Relaxed structures: Na(110) on ZrN(110) (rock salt structure)

The metal film is strained to fit the substrate, and the learned potential PET-MAD placed it. DFT then relaxed the substrate's upper half and the film's two nearest planes, with the rest of the film rigid.

The interface (36 N, 28 Na and 36 Zr atoms), relaxed in r2SCAN+rVV10:
100
Lattice="0 9.1543 0 -9.7096 -4.5771 0 0 0 30.3254" pbc="T T F"
Zr -8.09 -2.287 5.529
Zr -4.854 -2.287 5.529
N -8.091 0 5.5
N -4.854 0 5.5
N -1.617 0 5.5
Zr -8.09 2.29 5.529
Zr -4.854 2.29 5.529
Zr -1.617 2.29 5.529
N -8.091 4.578 5.5
N -4.854 4.578 5.5
N -1.617 4.578 5.5
Zr -1.617 6.867 5.529
Zr -9.709 -4.576 6.931
Zr -9.709 0.001 6.931
Zr -6.472 0.001 6.931
Zr -3.235 0.001 6.931
Zr -6.472 4.578 6.931
Zr -3.235 4.578 6.931
N -6.472 -2.288 6.994
N -6.472 2.29 6.994
N -3.236 2.29 6.994
N 0.001 2.29 6.994
N -3.236 6.867 6.994
N 0.001 6.867 6.994
Zr -8.091 -2.289 8.633
Zr -4.855 -2.288 8.633
N -8.091 0 8.634
N -4.855 0 8.634
N -1.618 0 8.634
Zr -8.091 2.289 8.633
Zr -4.855 2.289 8.633
Zr -1.618 2.289 8.633
N -8.091 4.577 8.634
N -4.855 4.577 8.634
N -1.618 4.577 8.634
Zr -1.618 6.866 8.633
N -6.472 -2.287 10.258
Zr -6.473 0.002 10.295
Zr -3.237 0.001 10.291
Zr -0.002 0.001 10.291
N -6.473 2.29 10.258
N -3.238 2.29 10.258
N -0.002 2.291 10.258
Zr -6.473 4.577 10.289
Zr -3.237 4.579 10.293
Zr -0.002 4.58 10.294
N -3.238 6.867 10.259
N -0.002 6.867 10.258
Zr -8.093 -2.287 11.937
Zr -4.856 -2.284 11.948
N -8.096 0.002 11.896
N -4.853 0.002 11.897
N -1.626 0.003 11.891
Zr -8.093 2.293 11.938
Zr -4.856 2.289 11.947
Zr -1.62 2.294 11.944
N -8.091 4.58 11.892
N -4.854 4.58 11.893
N -1.617 4.58 11.899
Zr -1.622 6.867 11.945
N -6.474 -2.29 13.436
Zr -9.701 0.012 13.416
Zr -6.485 0.005 13.409
Zr -3.237 0.005 13.407
Zr -0.008 0 13.395
N -6.475 2.296 13.441
N -3.238 2.291 13.447
N -0.004 2.292 13.436
Zr -6.474 4.578 13.398
Zr -3.236 4.58 13.406
N -3.24 6.87 13.45
N -0.006 6.87 13.448
Na -8.124 -2.383 15.265
Na -1.588 2.322 15.34
Na -8.126 2.41 15.307
Na -4.866 -2.282 15.372
Na -4.868 2.277 15.373
Na -1.631 6.87 15.371
Na -7.303 -0.018 17.129
Na -3.273 4.446 17.787
Na -2.589 0.308 17.947
Na -7.696 4.751 17.902
Na -0.025 2.935 18.782
Na -0.447 6.643 18.777
Na -5.102 -1.935 18.965
Na -5.831 2.131 19
Na -7.005 -1.25 21.673
Na -0.07 0.712 21.673
Na -4.231 1.366 21.673
Na -8.392 2.019 21.673
Na -1.457 3.981 21.673
Na -5.618 4.635 21.673
Na -2.844 7.25 21.673
Na -4.925 -1.577 24.649
Na -9.086 -0.923 24.649
Na -2.15 1.039 24.649
Na -6.312 1.693 24.649
Na -3.537 4.308 24.649
Na -7.699 4.962 24.649
Na -0.763 6.923 24.649

The strained film alone (28 Na atoms), relaxed in r2SCAN+rVV10:
28
Lattice="0 9.1543 0 -9.7096 -4.5771 0 0 0 30.3254" pbc="T T F"
Na -9.708 -3.444 15.519
Na -2.743 7.686 15.73
Na -6.972 -0.822 15.791
Na -4.227 1.762 15.79
Na -8.39 2.442 15.784
Na -1.445 4.383 15.832
Na -5.573 5.061 15.752
Na -2.046 1.199 18.605
Na -7.718 5.106 18.632
Na -4.864 -1.416 18.654
Na -9.058 -0.778 18.693
Na -6.329 1.828 18.688
Na -3.573 4.42 18.719
Na -0.782 7.035 18.697
Na -7.005 -1.25 21.673
Na -0.07 0.712 21.673
Na -4.231 1.366 21.673
Na -8.392 2.019 21.673
Na -1.457 3.981 21.673
Na -5.618 4.635 21.673
Na -2.844 7.25 21.673
Na -4.925 -1.577 24.649
Na -9.086 -0.923 24.649
Na -2.15 1.039 24.649
Na -6.312 1.693 24.649
Na -3.537 4.308 24.649
Na -7.699 4.962 24.649
Na -0.763 6.923 24.649

The substrate's slab alone (36 N and 36 Zr atoms), relaxed in r2SCAN+rVV10:
72
Lattice="0 9.1543 0 -9.7096 -4.5771 0 0 0 30.3254" pbc="T T F"
Zr -8.09 -2.287 5.529
Zr -4.854 -2.287 5.529
N -8.091 0 5.5
N -4.854 0 5.5
N -1.617 0 5.5
Zr -8.09 2.29 5.529
Zr -4.854 2.29 5.529
Zr -1.617 2.29 5.529
N -8.091 4.578 5.5
N -4.854 4.578 5.5
N -1.617 4.578 5.5
Zr -1.617 6.867 5.529
Zr -9.709 -4.576 6.931
Zr -9.709 0.001 6.931
Zr -6.472 0.001 6.931
Zr -3.235 0.001 6.931
Zr -6.472 4.578 6.931
Zr -3.235 4.578 6.931
N -6.472 -2.288 6.994
N -6.472 2.29 6.994
N -3.236 2.29 6.994
N 0.001 2.29 6.994
N -3.236 6.867 6.994
N 0.001 6.867 6.994
Zr -8.091 -2.289 8.633
Zr -4.855 -2.288 8.633
N -8.091 0 8.634
N -4.855 0 8.634
N -1.618 0 8.634
Zr -8.091 2.289 8.633
Zr -4.855 2.289 8.633
Zr -1.618 2.289 8.633
N -8.091 4.577 8.634
N -4.855 4.577 8.634
N -1.618 4.577 8.634
Zr -1.618 6.866 8.633
N -6.473 -2.289 10.248
N -6.473 2.289 10.248
N -3.236 2.289 10.248
N 0 2.289 10.248
N -3.236 6.866 10.248
N 0 6.866 10.248
Zr -6.473 0 10.29
Zr -3.236 0 10.29
Zr 0 0 10.29
Zr -6.473 4.577 10.29
Zr -3.236 4.577 10.29
Zr 0 4.577 10.29
N -8.091 0 11.911
N -4.855 0 11.911
N -1.618 0 11.911
N -8.091 4.577 11.911
N -4.855 4.577 11.911
N -1.618 4.577 11.911
Zr -8.091 -2.289 11.966
Zr -4.855 -2.289 11.966
Zr -8.091 2.288 11.966
Zr -4.855 2.288 11.966
Zr -1.618 2.288 11.966
Zr -1.618 6.865 11.966
N -6.473 -2.289 13.402
Zr -6.473 0 13.374
Zr -3.236 0 13.374
Zr 0 0 13.374
N -6.473 2.288 13.402
N -3.236 2.288 13.402
N 0 2.288 13.402
Zr -6.473 4.577 13.374
Zr -3.236 4.577 13.374
Zr 0 4.577 13.374
N -3.236 6.865 13.402
N 0 6.866 13.402

The strained film alone (28 Na atoms), relaxed in r2SCAN+rVV10:
28
Lattice="0 9.1543 0 -9.7096 -4.5771 0 0 0 30.3254" pbc="T T F"
Na -9.342 -3.094 15.611
Na -2.407 -1.132 15.611
Na -6.568 -0.478 15.611
Na -3.794 2.137 15.611
Na -7.955 2.791 15.611
Na -1.02 4.753 15.611
Na -5.181 5.407 15.611
Na -7.261 -3.421 18.587
Na -4.487 -0.805 18.587
Na -8.649 -0.151 18.587
Na -1.713 1.81 18.587
Na -5.874 2.464 18.587
Na -3.1 5.08 18.587
Na -0.326 7.695 18.587
Na -9.342 -3.094 21.564
Na -2.407 -1.132 21.564
Na -6.568 -0.478 21.564
Na -3.794 2.137 21.564
Na -7.955 2.791 21.564
Na -1.02 4.753 21.564
Na -5.181 5.407 21.564
Na -7.261 -3.421 24.54
Na -4.487 -0.805 24.54
Na -8.649 -0.151 24.54
Na -1.713 1.81 24.54
Na -5.874 2.464 24.54
Na -3.1 5.08 24.54
Na -0.326 7.695 24.54
